Relaxed structures from a DFT study of La on Ti's site in a stack of monoclinic HfO2(010) between TiN(001) electrodes with 3.7 more O per nm²

They can include metastable forms and reference structures, such as a clean host or a free molecule. Learned potentials proposed many of the starting structures, and made any amorphous part.

A periodic cell (Hf56LaN60O120Ti59), relaxed in r2SCAN:
296
Lattice="10.59 0 0 3.6134 10.0883 0 -0.6001 1.0899 30.2853" pbc="T T T"
N 8.717 0.367 -0.002
N 11.102 2.078 0.042
N 2.897 3.777 0.006
N 9.348 4.555 0.048
N 11.751 6.244 0.045
N 3.487 7.986 0.038
N 5.878 9.685 0.036
N 4.642 1.229 0.067
N 6.98 2.905 0.059
N 5.264 5.464 0.117
N 7.619 7.113 0.063
N 9.976 8.773 0.103
N 11.419 4.173 2.05
Ti 8.738 0.386 2.117
N 6.682 0.811 2.08
Ti 4.628 1.224 2.14
N 2.568 1.665 2.061
Ti 11.101 2.08 2.108
N 9.044 2.487 2.062
Ti 6.994 2.929 2.138
N 4.93 3.335 2.076
Ti 2.872 3.763 2.12
Ti 9.353 4.577 2.127
N 7.301 5.015 2.091
N 3.196 5.869 2.08
Ti 11.729 6.256 2.143
N 9.669 6.679 2.075
N 5.558 7.56 2.066
Ti 3.494 7.98 2.138
N 12.03 8.368 2.069
Ti 9.978 8.785 2.149
N 7.927 9.222 2.102
Ti 5.869 9.665 2.125
N 3.808 10.069 2.051
Ti 5.252 5.445 2.154
Ti 7.612 7.115 2.151
N 8.734 0.396 4.212
Ti 6.685 0.822 4.248
N 4.62 1.239 4.216
Ti 2.558 1.671 4.2
N 11.099 2.077 4.222
Ti 9.058 2.501 4.18
N 6.988 2.917 4.224
Ti 4.925 3.343 4.191
N 2.872 3.763 4.228
Ti 11.412 4.178 4.188
N 9.352 4.595 4.227
Ti 7.287 5.008 4.225
N 5.239 5.443 4.235
Ti 3.182 5.857 4.219
N 11.719 6.282 4.239
Ti 9.665 6.681 4.216
N 7.606 7.121 4.21
Ti 5.549 7.55 4.196
N 3.496 7.968 4.218
Ti 12.031 8.386 4.188
N 9.977 8.802 4.218
Ti 7.922 9.229 4.246
N 5.867 9.646 4.203
Ti 3.808 10.066 4.206
Ti 8.75 0.392 6.296
Ti 4.621 1.257 6.288
Ti 11.1 2.082 6.335
Ti 6.985 2.926 6.307
N 4.933 3.34 6.331
N 11.398 4.193 6.333
Ti 9.345 4.586 6.331
N 7.265 5.02 6.348
Ti 5.223 5.436 6.306
Ti 11.716 6.311 6.336
N 9.645 6.714 6.349
Ti 7.58 7.117 6.264
N 5.548 7.543 6.338
Ti 3.491 7.972 6.285
N 12.031 8.408 6.342
Ti 9.987 8.815 6.289
Ti 5.865 9.63 6.278
N 3.812 10.05 6.341
N 6.684 0.825 6.371
N 2.567 1.643 6.353
N 9.048 2.495 6.397
Ti 2.859 3.768 6.357
N 3.174 5.878 6.397
N 7.926 9.233 6.365
N 0.553 1.884 8.307
N 2.987 3.667 8.316
N 9.154 4.68 8.303
N 7.584 7.127 8.344
N 8.753 0.402 8.375
Ti 6.705 0.864 8.441
N 4.625 1.23 8.405
N 6.992 2.902 8.364
N 5.213 5.464 8.416
N 11.687 6.521 8.372
Ti 9.516 6.784 8.443
N 3.513 7.988 8.366
N 9.966 8.819 8.41
N 5.881 9.628 8.369
Ti 2.567 1.532 8.491
Ti 7.958 9.274 8.474
Ti 4.851 3.306 8.624
Ti 7.249 4.921 8.591
Ti 3.294 6.065 8.554
Ti 5.67 7.567 8.585
Ti 3.789 10.013 8.56
Ti 9.045 2.385 8.653
Ti 11.924 8.434 8.69
La 11.344 4.269 9.031
O 9.886 2.635 10.443
O 4.807 3.24 10.436
O 9.294 6.574 10.434
O 5.803 7.698 10.411
O 7.274 1.173 10.526
O 2.35 1.323 10.546
O 7.276 4.496 10.503
O 3.177 6.445 10.522
O 8.251 9.327 10.508
O 3.497 9.798 10.549
O 11.615 8.62 10.603
O 1.929 3.988 10.886
Hf 6.355 2.726 11.485
Hf 4.226 8.038 11.481
Hf 9.767 8.263 11.477
Hf 0.965 2.414 11.671
Hf 12.384 10.383 11.74
Hf 7.133 10.384 11.869
Hf 8.125 5.537 12.003
Hf 2.738 5.277 12.156
O 5.09 1.427 12.538
O 10.263 1.358 12.834
O 4.305 6.51 12.809
O 9.62 6.729 12.848
O 5.668 9.148 12.823
O 6.603 4.086 13.007
O 3 8.976 13.026
O 10.998 9.238 12.955
O 7.685 1.664 13.063
O 9.152 4.223 13.081
O 8.371 9.081 13.076
O 2.348 1.566 13.175
O 1.19 3.941 13.186
O 3.884 4.041 13.233
O 6.951 6.566 13.239
O 12.226 6.499 13.293
Hf 5.338 5.359 14.098
Hf 10.595 5.411 14.1
Hf 4.433 10.366 14.104
Hf 9.74 10.488 14.06
Hf 7.962 3.18 14.493
Hf 7.094 8.165 14.502
Hf 12.357 8.176 14.521
Hf 2.613 3.142 14.606
O 6.241 2.098 15.176
O 5.427 7.09 15.245
O 0.961 1.983 15.297
O 10.728 7.103 15.292
O 6.745 4.526 15.614
O 9.38 4.506 15.592
O 3.2 9.528 15.56
O 5.874 9.554 15.56
O 8.517 9.574 15.554
O 11.147 9.602 15.573
O 1.419 4.514 15.673
O 4.089 4.52 15.655
O 3.626 2.008 15.914
O 8.879 2.033 15.895
O 2.754 7.077 15.92
O 8.054 7.095 15.909
Hf 5.296 3.124 16.67
Hf 10.574 3.111 16.672
Hf 4.434 8.143 16.658
Hf 9.728 8.191 16.657
Hf 2.685 5.393 17.122
Hf 7.986 5.402 17.104
Hf 7.133 10.426 17.089
Hf 12.415 10.444 17.094
O 5.221 1.408 17.788
O 10.483 1.416 17.814
O 4.375 6.469 17.818
O 9.666 6.476 17.803
O 6.544 4.014 18.132
O 5.696 9.053 18.106
O 10.994 9.065 18.114
O 1.24 4 18.155
O 3.899 3.991 18.215
O 9.184 4.006 18.201
O 3.044 9.044 18.185
O 8.341 9.046 18.187
O 2.566 1.419 18.518
O 7.856 1.434 18.522
O 1.725 6.466 18.541
O 7.022 6.467 18.527
Hf 10.61 5.398 19.246
Hf 4.475 10.433 19.235
Hf 9.774 10.444 19.246
Hf 5.322 5.387 19.251
Hf 2.61 3.128 19.672
Hf 7.909 3.141 19.677
Hf 7.069 8.18 19.664
Hf 12.364 8.181 19.672
O 0.914 2.05 20.381
O 6.202 2.067 20.378
O 5.372 7.102 20.377
O 10.658 7.113 20.373
O 4.037 4.527 20.708
O 9.336 4.528 20.712
O 3.202 9.566 20.697
O 8.491 9.575 20.693
O 1.386 4.511 20.783
O 6.686 4.521 20.786
O 5.844 9.559 20.758
O 11.142 9.571 20.766
O 3.556 2.061 21.101
O 8.876 2.063 21.081
O 2.723 7.098 21.09
O 8.019 7.109 21.088
Hf 5.239 3.144 21.822
Hf 10.549 3.13 21.817
Hf 4.403 8.17 21.805
Hf 9.703 8.182 21.814
Hf 7.089 10.443 22.244
Hf 12.401 10.466 22.249
Hf 2.641 5.392 22.253
Hf 7.944 5.433 22.258
O -0.118 1.45 23.006
O 5.136 1.475 23
O 4.317 6.481 22.992
O 9.617 6.504 22.999
O 1.214 3.991 23.311
O 3.845 3.992 23.312
O 6.496 4.028 23.323
O 9.174 4.049 23.338
O 5.655 9.04 23.275
O 3.01 9.063 23.305
O 8.307 9.068 23.279
O 10.972 9.064 23.282
O 7.797 1.51 23.584
O 1.626 6.489 23.594
O 6.955 6.495 23.645
O 2.494 1.398 23.682
Hf 9.786 10.46 24.338
Hf 5.29 5.406 24.395
Hf 10.605 5.394 24.403
Hf 4.432 10.372 24.401
Hf 2.613 3.081 24.821
Hf 7.928 3.205 24.813
Hf 7.105 8.214 24.837
Hf 12.383 8.157 24.818
O 5.493 7.004 25.645
O 6.418 1.942 25.699
O 10.776 7.099 25.652
O 8.587 9.525 25.738
O 1.05 1.81 25.83
O 3.986 4.448 25.769
O 3.258 9.299 25.811
O 11.219 9.688 25.836
O 1.342 4.337 25.894
O 9.352 4.564 25.869
O 5.826 9.516 25.866
O 9.048 2.073 26.021
O 6.681 4.45 26.044
O 2.781 6.764 25.985
O 8.221 7.061 26.023
O 3.647 2.011 26.29
Hf 9.79 8.368 26.826
Hf 5.208 3.138 26.935
Hf 4.252 7.945 26.865
Hf 10.485 3.15 27.193
Hf 7.96 1.071 27.418
Hf 2.497 5.23 27.415
Hf 8.147 5.591 27.39
Hf 5.888 10.881 27.409
O 9.92 1.262 28.217
O 1.735 2.666 28.223
O 8.652 3.702 28.23
O 11.113 5.071 28.191
O 6.3 2.003 28.265
O 4.15 4.298 28.293
O 6.507 6.052 28.334
O 3.022 6.97 28.349
O 5.006 9.093 28.32
O 11.082 9.372 28.279
O 9.091 7.278 28.351
O 7.501 10.34 28.354
Ti 10.897 5.279 30.122
Ti 3.141 11.135 30.138
Ti 6.105 1.939 30.229
Ti 1.937 2.705 30.217
Ti 8.472 3.636 30.216
Ti 6.6 6.127 30.156
Ti 2.648 7.01 30.235
Ti 9.038 7.699 30.236
Ti 4.992 8.706 30.221
Ti 11.385 9.39 30.223
Ti 7.429 10.29 30.157
Ti 4.323 4.382 30.25

A periodic cell (Hf56LaN60O120Ti59), relaxed in r2SCAN:
296
Lattice="10.59 0 0 3.6134 10.0883 0 -0.6001 1.0899 30.2853" pbc="T T T"
N 8.718 0.374 0.028
N 2.897 3.779 0.031
N 11.753 6.242 0.046
N 4.637 1.229 0.079
N 11.099 2.07 0.07
N 6.981 2.909 0.077
N 9.348 4.561 0.076
N 5.262 5.461 0.129
N 7.617 7.113 0.075
N 3.482 7.992 0.057
N 9.975 8.774 0.121
N 5.869 9.684 0.062
Ti 8.739 0.384 2.136
N 6.683 0.813 2.095
N 2.564 1.665 2.083
Ti 11.102 2.079 2.134
N 9.043 2.489 2.084
N 4.928 3.333 2.091
Ti 2.869 3.759 2.135
N 11.418 4.173 2.068
Ti 9.354 4.579 2.142
N 7.299 5.014 2.11
N 3.194 5.872 2.096
N 9.668 6.679 2.088
N 5.554 7.56 2.084
N 12.029 8.37 2.09
N 7.924 9.221 2.118
Ti 5.862 9.666 2.143
N 3.805 10.07 2.088
Ti 4.625 1.223 2.158
Ti 6.991 2.932 2.158
Ti 5.247 5.449 2.167
Ti 11.726 6.259 2.151
Ti 7.612 7.112 2.167
Ti 3.49 7.989 2.156
Ti 9.976 8.783 2.167
N 8.733 0.398 4.235
N 4.617 1.235 4.236
Ti 2.557 1.668 4.228
Ti 9.058 2.501 4.212
N 6.986 2.916 4.244
Ti 4.924 3.34 4.207
N 2.87 3.761 4.242
Ti 11.409 4.179 4.205
N 9.35 4.594 4.247
Ti 7.286 5.004 4.249
N 5.238 5.441 4.246
N 11.715 6.283 4.246
Ti 9.658 6.679 4.231
N 7.601 7.119 4.233
Ti 5.542 7.55 4.205
N 3.493 7.97 4.237
Ti 12.029 8.388 4.215
N 9.972 8.801 4.237
N 5.863 9.645 4.225
Ti 6.682 0.819 4.255
N 11.098 2.082 4.257
Ti 3.179 5.859 4.252
Ti 7.919 9.225 4.26
Ti 3.806 10.071 4.277
Ti 8.734 0.416 6.323
Ti 4.623 1.248 6.306
Ti 6.984 2.906 6.326
N 4.934 3.334 6.349
Ti 5.239 5.428 6.304
Ti 11.689 6.29 6.339
Ti 7.564 7.123 6.289
Ti 3.499 7.966 6.318
Ti 9.969 8.823 6.303
Ti 5.877 9.615 6.308
N 6.676 0.819 6.394
N 2.564 1.646 6.38
Ti 11.104 2.111 6.377
N 9.049 2.495 6.411
Ti 2.852 3.771 6.37
N 11.395 4.199 6.359
Ti 9.346 4.575 6.366
N 7.269 5.011 6.372
N 3.173 5.874 6.389
N 9.629 6.715 6.359
N 5.538 7.539 6.359
N 12.028 8.416 6.365
N 7.922 9.225 6.39
N 3.812 10.067 6.385
N 2.977 3.696 8.345
N 9.172 4.644 8.337
N 11.647 6.53 8.306
N 8.742 0.41 8.397
N 4.632 1.219 8.408
N 6.988 2.881 8.419
N 5.215 5.444 8.417
N 7.561 7.124 8.403
N 5.882 9.606 8.359
Ti 6.685 0.839 8.522
Ti 2.595 1.557 8.501
N 0.573 1.955 8.485
Ti 3.301 5.962 8.454
Ti 9.52 6.8 8.453
N 3.49 7.976 8.504
N 9.972 8.813 8.471
Ti 7.938 9.249 8.547
Ti 3.812 10.016 8.479
Ti 9.024 2.396 8.649
Ti 4.865 3.313 8.646
Ti 7.247 4.935 8.609
Ti 11.959 8.429 8.599
Ti 5.622 7.567 8.668
La 11.359 4.386 9.171
O 2.572 1.123 10.44
O 2.854 6.1 10.388
O 9.436 6.546 10.41
O 9.46 2.331 10.523
O 4.792 3.25 10.451
O 7.267 4.543 10.494
O 5.491 7.703 10.46
O 8.239 9.204 10.531
O 7.016 0.953 10.566
O 11.925 8.554 10.613
O 3.648 10.005 10.573
O 1.721 3.625 10.995
Hf 3.677 7.875 11.194
Hf 0.864 1.872 11.288
Hf 6.35 2.718 11.486
Hf 9.883 8.279 11.451
Hf 12.374 10.493 11.668
Hf 8.142 5.569 11.994
Hf 7.211 10.348 11.951
Hf 2.636 5.061 12.145
O 5.099 1.465 12.6
O 4.224 6.434 12.575
O 10.266 1.345 12.824
O 9.644 6.767 12.803
O 3.076 8.942 12.922
O 11.074 9.268 12.919
O 2.263 1.602 13.018
O 7.693 1.71 13.014
O 6.594 4.104 12.977
O 5.87 9.202 13.011
O 9.147 4.271 13.078
O 8.508 9.063 13.066
O 3.897 3.974 13.207
O 12.251 6.54 13.195
O 6.95 6.584 13.205
O 1.219 4.069 13.299
Hf 5.288 5.42 13.984
Hf 10.608 5.449 14.095
Hf 4.487 10.354 14.066
Hf 9.8 10.486 14.066
Hf 7.963 3.223 14.482
Hf 7.098 8.199 14.467
Hf 12.403 8.179 14.453
Hf 2.575 3.125 14.57
O 6.28 2.104 15.173
O 5.392 7.122 15.153
O 0.981 1.959 15.284
O 10.765 7.138 15.264
O 3.211 9.527 15.502
O 8.53 9.591 15.535
O 11.173 9.613 15.54
O 4.078 4.543 15.602
O 9.381 4.521 15.583
O 6.733 4.557 15.578
O 5.878 9.549 15.622
O 1.413 4.495 15.728
O 3.643 2.009 15.883
O 8.896 2.049 15.869
O 2.766 7.082 15.892
O 8.057 7.106 15.907
Hf 5.294 3.153 16.616
Hf 4.447 8.155 16.63
Hf 9.738 8.192 16.631
Hf 10.584 3.117 16.656
Hf 2.701 5.399 17.096
Hf 7.989 5.412 17.075
Hf 7.15 10.441 17.08
Hf 12.429 10.453 17.058
O 5.238 1.433 17.769
O 10.499 1.415 17.793
O 4.412 6.473 17.781
O 9.687 6.479 17.777
O 6.552 4.021 18.106
O 5.704 9.05 18.125
O 11.004 9.074 18.09
O 1.243 3.994 18.176
O 3.907 4.003 18.193
O 9.194 4.012 18.185
O 3.054 9.049 18.154
O 8.356 9.058 18.176
O 2.578 1.426 18.513
O 7.875 1.435 18.506
O 1.745 6.468 18.531
O 7.046 6.468 18.53
Hf 5.334 5.394 19.226
Hf 10.618 5.402 19.224
Hf 4.485 10.438 19.216
Hf 9.782 10.457 19.215
Hf 7.074 8.191 19.645
Hf 12.371 8.188 19.645
Hf 2.616 3.141 19.654
Hf 7.917 3.148 19.651
O 0.924 2.053 20.375
O 6.21 2.074 20.364
O 5.376 7.106 20.364
O 10.664 7.122 20.354
O 4.046 4.535 20.694
O 9.343 4.535 20.7
O 3.207 9.572 20.678
O 8.499 9.586 20.681
O 1.391 4.518 20.785
O 6.695 4.525 20.776
O 5.849 9.565 20.76
O 11.149 9.577 20.753
O 3.562 2.072 21.1
O 8.879 2.074 21.073
O 2.725 7.11 21.083
O 8.023 7.121 21.088
Hf 5.248 3.149 21.802
Hf 10.558 3.135 21.799
Hf 4.411 8.177 21.785
Hf 9.712 8.189 21.791
Hf 2.649 5.4 22.235
Hf 7.953 5.438 22.239
Hf 7.098 10.45 22.228
Hf 12.406 10.471 22.229
O -0.112 1.455 22.997
O 5.147 1.484 22.996
O 4.327 6.49 22.981
O 9.63 6.508 22.986
O 1.22 3.991 23.311
O 3.851 4.003 23.306
O 6.501 4.03 23.32
O 9.18 4.054 23.332
O 5.66 9.042 23.272
O 3.014 9.07 23.294
O 8.315 9.077 23.273
O 10.977 9.067 23.274
O 7.806 1.507 23.586
O 1.638 6.489 23.593
O 6.964 6.494 23.641
O 2.505 1.399 23.683
Hf 9.787 10.457 24.326
Hf 5.292 5.414 24.378
Hf 10.61 5.399 24.389
Hf 4.436 10.378 24.385
Hf 2.619 3.089 24.805
Hf 7.936 3.206 24.797
Hf 7.108 8.219 24.82
Hf 12.39 8.162 24.803
O 5.501 7.003 25.645
O 10.787 7.097 25.649
O 6.432 1.933 25.714
O 8.592 9.525 25.737
O 1.055 1.81 25.829
O 3.997 4.453 25.768
O 3.26 9.309 25.801
O 11.218 9.681 25.833
O 1.351 4.335 25.897
O 9.362 4.567 25.866
O 5.826 9.509 25.864
O 9.05 2.085 26.026
O 6.692 4.447 26.047
O 2.795 6.777 25.983
O 8.227 7.065 26.013
O 3.655 2.016 26.288
Hf 9.789 8.357 26.822
Hf 5.212 3.143 26.936
Hf 4.265 7.964 26.857
Hf 10.492 3.155 27.186
Hf 7.934 1.062 27.385
Hf 2.513 5.247 27.396
Hf 8.125 5.585 27.361
Hf 5.909 10.883 27.392
O 9.886 1.265 28.224
O 1.718 2.633 28.241
O 8.675 3.737 28.249
O 11.145 5.065 28.203
O 6.308 2.018 28.277
O 4.143 4.294 28.299
O 6.501 6.048 28.344
O 5.006 9.108 28.328
O 11.066 9.377 28.286
O 3.032 6.982 28.354
O 9.086 7.265 28.352
O 7.509 10.343 28.367
Ti 10.906 5.283 30.128
Ti 3.128 11.141 30.116
Ti 6.104 1.946 30.245
Ti 1.937 2.692 30.231
Ti 8.471 3.642 30.224
Ti 6.596 6.125 30.16
Ti 2.649 7.011 30.232
Ti 9.034 7.692 30.235
Ti 4.99 8.718 30.237
Ti 11.38 9.391 30.232
Ti 7.433 10.29 30.167
Ti 4.317 4.383 30.26
